Computed properties of Pd7SnPb7 (Pm)

This crystal was built from Pd7Sn8 (P2/m; itself a constructed crystal) by replacing 87.5% of the Sn by Pb in an ordered pattern.

Structure relaxed by r2SCAN in the program VASP. Relaxed separately: PBEsol (VASP) and the machine-learned potential PET-MAD-S 1.6.

Computing times, on virtual CPUs of a shared Intel Xeon server
Method | k-points | One run
r2SCAN (VASP) | 6×8×3 | 3.6 min on 16 CPUs
PBEsol (VASP) | 6×8×3 | 4.4 min on 8 CPUs
PET-MAD-S 1.6 | n/a | under 1 s on 1 CPU
One run is the wall time to compute the 15-atom cell from scratch, at fixed geometry with those k-points, plus any analysis of its bands, orbitals and charges, which differs between methods.

The density of states is a broadened average over interpolated bands, and can be 20% or more from the value at the Fermi level itself.

data_Pd7SnPb7
_symmetry_space_group_name_H-M 'Pm'
_symmetry_Int_Tables_number 6
_cell_length_a 5.752
_cell_length_b 4.36
_cell_length_c 13.398
_cell_angle_alpha 90
_cell_angle_beta 100.83
_cell_angle_gamma 90
loop_
_atom_site_label
_atom_site_fract_x
_atom_site_fract_y
_atom_site_fract_z
Pd1 0.0129 0 0.0054
Pd2 0.5104 0 0.9956
Pd3 0.979 0.5 0.5019
Pd4 0.3761 0 0.2239
Pd5 0.6075 0 0.7662
Pd6 0.1086 0.5 0.2954
Pd7 0.8812 0.5 0.7064
Pb1 0.1465 0 0.8156
Pb2 0.8508 0 0.1869
Pb3 0.2486 0 0.4362
Sn1 0.7633 0 0.5753
Pb4 0.2974 0.5 0.0832
Pb5 0.733 0.5 0.9114
Pb6 0.3569 0.5 0.6622
Pb7 0.6278 0.5 0.3343

Property | r2SCAN | PBEsol | PET-MAD-S 1.6
Formation energy (eV/atom) | −0.278 | −0.260 | −0.298
Volume per atom (Å³) | 22.00 | 21.33 | 21.97
Bulk modulus (GPa) | n/a | n/a | 78
Density of states within 0.4 eV of E_F (states/eV per atom) | 0.46 | 0.48 | n/a

It has no band gap in r2SCAN, and the states at the Fermi level are mainly Pd d and Pb p.

At 0 K, PET-MAD-S 1.6 finds no imaginary vibration in a supercell of 60 atoms. Its r2SCAN energy of mixing from Pd7Sn8 and Pd7Pb8 in the P2/m structure is +9 meV/atom.